Relaxed structures: Pbam Ca2SnO4(101) on Fd-3m Ge(110)

1 cell of Ca2SnO4(101) on 3 of Ge(110), with [10-1] along [1-1-2]; the film is strained by +4.8% and +1.2% in the plane and −2.3% along its normal. The learned potential PET-MAD placed the film on the substrate, for up to three pairs of terminations. DFT then relaxed up to 6 Å on each side of the interface, with the rest of the substrate held and the rest of the film rigid, and the same atoms of each slab alone.

The interface (26 Ca, 66 Ge, 6 H, 52 O and 13 Sn atoms), relaxed in r2SCAN+rVV10:
163
Lattice="4.0008 5.658 0 -8.0016 5.658 0 0 0 53.76" pbc="T T F"
H 0.011 1.942 6.698
H -6 5.136 6.694
H -1.999 5.136 6.694
H 2.002 5.136 6.694
H -3.99 7.6 6.698
H 0.011 7.6 6.698
Ge -3.997 2.852 7.94
Ge 0.004 2.852 7.94
Ge -1.997 4.229 7.94
Ge 2.004 4.229 7.94
Ge -3.997 8.509 7.94
Ge -1.997 9.887 7.94
Ge 0.004 1.418 9.911
Ge -5.998 5.659 9.912
Ge -1.997 5.659 9.912
Ge 2.004 5.659 9.912
Ge -3.997 7.076 9.911
Ge 0.004 7.076 9.911
Ge -3.999 2.829 11.914
Ge 0.002 2.829 11.914
Ge -5.999 4.246 11.913
Ge -1.998 4.246 11.913
Ge 2.003 4.246 11.913
Ge -3.999 8.487 11.914
Ge 0 1.415 13.914
Ge -6.001 5.658 13.914
Ge -2 5.658 13.914
Ge 2 5.658 13.914
Ge -4.001 7.072 13.914
Ge 0 7.072 13.914
Ge -4.001 2.829 15.915
Ge 0 2.829 15.915
Ge -6.001 4.244 15.915
Ge -2 4.244 15.915
Ge 2 4.244 15.915
Ge -4.001 8.487 15.915
Ge 0 1.415 17.915
Ge -6.001 5.658 17.915
Ge -2 5.658 17.915
Ge 2 5.658 17.915
Ge -4.001 7.072 17.915
Ge 0 7.072 17.915
Ge -4.001 2.829 19.916
Ge 0 2.829 19.916
Ge -6.001 4.244 19.916
Ge -2 4.244 19.916
Ge 2 4.244 19.916
Ge -4.001 8.487 19.916
Ge 0 1.415 21.916
Ge -6.001 5.658 21.916
Ge -2 5.658 21.916
Ge 2 5.658 21.916
Ge -4.001 7.072 21.916
Ge 0 7.072 21.916
Ge 0.011 2.833 23.933
Ge -4.002 2.862 23.884
Ge 2.017 4.248 23.922
Ge -1.984 4.255 23.93
Ge -4.008 8.464 23.907
Ge -2.029 9.913 23.933
Ge -1.937 5.705 25.908
Ge 1.971 5.671 25.9
Ge -4.016 7.014 25.879
Ge 0.047 7.162 25.883
Ge -0.03 1.456 26.011
Ge -6.045 5.616 25.983
Ge -0.06 3.221 27.776
Ge -4.155 8.384 27.864
Ge -1.863 9.663 27.884
Ge 1.999 4.437 28.046
Ge -2.237 4.47 28.065
Ge 0.161 8.246 28.051
O -2.393 5.636 29.396
O -5.804 4.929 29.463
Sn -5.014 6.885 30.013
Ca -3.985 10.883 30.046
Ca -1.46 7.615 30.349
O 1.054 1.638 30.45
O -4.266 8.738 30.91
O -3.693 3.163 31.249
Ca 1.076 3.859 31.256
O -0.096 5.881 31.387
Ca -2.254 4.957 31.614
O 2.682 5.746 31.814
Sn 1.347 7.244 31.83
O -4.667 6.202 31.963
O -1.011 2.947 32.27
O -2.109 7.595 32.51
Ca 0.713 1.047 32.709
Sn -4.013 8.127 32.87
Ca -4.904 3.963 33.034
O 2.03 2.95 33.246
O -3.263 10.048 33.609
O 1.007 7.325 33.836
O -2.69 4.725 33.88
Ca 2.195 5.188 34.119
Sn -1.495 3.129 34.339
Ca -1.197 6.618 34.389
O -0.323 1.486 34.688
O -3.815 7.591 34.927
O 0.038 4.498 34.99
O -1.075 8.966 35.278
Ca -6.248 7.997 35.487
Sn -3.015 9.489 35.663
Ca -3.785 5.323 35.838
O 3.048 4.356 36.048
O -2.067 3.159 36.338
O -6.248 5.734 36.376
O -1.664 6.169 36.664
Ca -0.856 0.987 36.879
Sn -0.527 4.52 37.051
Ca -0.195 8.055 37.222
O 0.615 2.873 37.436
O -2.805 8.968 37.726
O 1.016 5.88 37.764
O -4.098 4.691 38.053
Ca -5.27 9.38 38.261
Sn -6.038 5.213 38.438
Ca -2.808 6.705 38.613
O 0.024 0.08 38.823
O -1.089 4.541 39.112
O -5.27 7.116 39.15
O -0.687 7.551 39.438
Ca 0.121 2.369 39.653
Sn 0.45 5.902 39.825
Ca -3.218 3.779 39.996
O 1.592 4.255 40.211
O -2.008 1.604 40.539
O -5.828 4.692 40.5
O -3.121 6.073 40.827
Ca -4.293 10.762 41.036
Sn -5.061 6.595 41.212
Ca -1.831 8.088 41.387
O 1.002 1.462 41.597
O -0.112 5.923 41.887
O -4.293 8.499 41.925
O -3.73 3.293 42.172
Ca 1.16 3.793 42.476
Sn 1.412 7.304 42.566
Ca -2.246 5.233 42.741
O 2.571 5.71 43.046
O -1.051 3.118 43.101
O -4.778 6.056 43.258
O -2.086 7.431 43.583
Ca -7.219 6.485 43.871
Sn -4.046 7.954 43.958
Ca -4.806 3.795 44.107
O -5.965 8.463 44.386
O -3.243 9.864 44.42
O 0.874 7.529 44.617
Sn -1.434 3.231 45.104
O -2.769 4.743 45.088
Ca 2.07 5.419 45.369
Ca -1.194 6.715 45.574
O -0.507 1.62 45.738
O -0.057 4.586 45.788
O -3.609 7.498 46.005
O -1.187 8.932 46.459
Sn -3.094 9.621 46.462
Ca 1.531 2.445 46.578
O -6.258 5.83 46.676
Ca -4.16 5.386 46.752
O -4.953 9.814 47.048

The strained slab of Pbam Ca2SnO4(101) alone (26 Ca, 52 O and 13 Sn atoms), relaxed in r2SCAN+rVV10:
91
Lattice="4.0008 5.658 0 -8.0016 5.658 0 0 0 30.24" pbc="T T F"
O -3.116 6.263 6.513
Ca -3.905 10.683 6.811
O -5.802 4.593 6.897
Ca -1.599 7.972 7.002
Sn -4.972 6.461 7.104
O -6.877 7.138 7.1
O -4.456 8.578 7.555
O -3.561 3.139 7.814
O -0.011 5.845 7.774
Ca 1.126 3.706 7.986
Ca -2.139 5.008 8.195
O 2.697 5.682 8.461
Sn 1.371 7.196 8.451
O -0.945 2.894 8.937
O -4.817 6.221 9.138
O -2.106 7.618 9.179
Ca -7.272 6.628 9.443
Sn -4.022 8.133 9.608
Ca -4.846 3.938 9.685
O 2.018 2.993 9.973
O -3.29 10.027 10.29
O 0.983 7.311 10.445
O -2.637 4.719 10.507
Ca 2.174 5.193 10.815
Sn -1.48 3.123 10.992
Ca -1.224 6.639 11.086
O -0.339 1.474 11.375
O 0.045 4.501 11.668
O -3.778 7.606 11.656
O -1.069 8.97 11.956
Ca -6.241 8.001 12.165
Sn -3.008 9.492 12.341
Ca -3.779 5.327 12.516
O 3.054 4.359 12.726
O -2.06 3.162 13.016
O -6.241 5.738 13.054
O -1.657 6.172 13.342
Ca -0.85 0.99 13.557
Sn -0.521 4.523 13.729
Ca -0.188 8.059 13.9
O 0.621 2.876 14.114
O 1.022 5.883 14.442
O -2.799 8.971 14.404
O -4.092 4.694 14.731
Ca -5.264 9.383 14.939
Sn -6.032 5.216 15.116
Ca -2.802 6.709 15.291
O 0.031 0.084 15.501
O -1.083 4.544 15.79
O -5.264 7.12 15.828
O -0.68 7.554 16.116
Ca 0.128 2.373 16.331
Sn 0.457 5.905 16.503
Ca -3.212 3.783 16.674
O 1.598 4.258 16.889
O -2.002 1.607 17.217
O -5.822 4.695 17.178
O -3.115 6.076 17.505
Ca -4.287 10.765 17.714
Sn -5.055 6.598 17.89
Ca -1.824 8.091 18.065
O 1.008 1.466 18.275
O -0.106 5.926 18.565
O -4.287 8.502 18.603
O -3.724 3.296 18.85
Ca 1.167 3.796 19.154
Sn 1.418 7.308 19.244
Ca -2.239 5.236 19.419
O 2.577 5.713 19.724
O -1.045 3.121 19.779
O -4.772 6.059 19.936
O -2.08 7.434 20.261
Ca -7.213 6.488 20.55
Sn -4.04 7.957 20.636
Ca -4.8 3.798 20.785
O -5.959 8.466 21.064
O -3.237 9.867 21.098
O 0.88 7.532 21.295
Sn -1.428 3.234 21.782
O -2.763 4.746 21.766
Ca 2.076 5.422 22.047
Ca -1.188 6.718 22.252
O -0.5 1.623 22.416
O -0.051 4.589 22.466
O -3.603 7.501 22.683
O -1.18 8.935 23.137
Sn -3.087 9.624 23.14
Ca 1.538 2.448 23.256
Ca -4.154 5.389 23.43
O -6.252 5.833 23.354
O -4.947 9.817 23.727
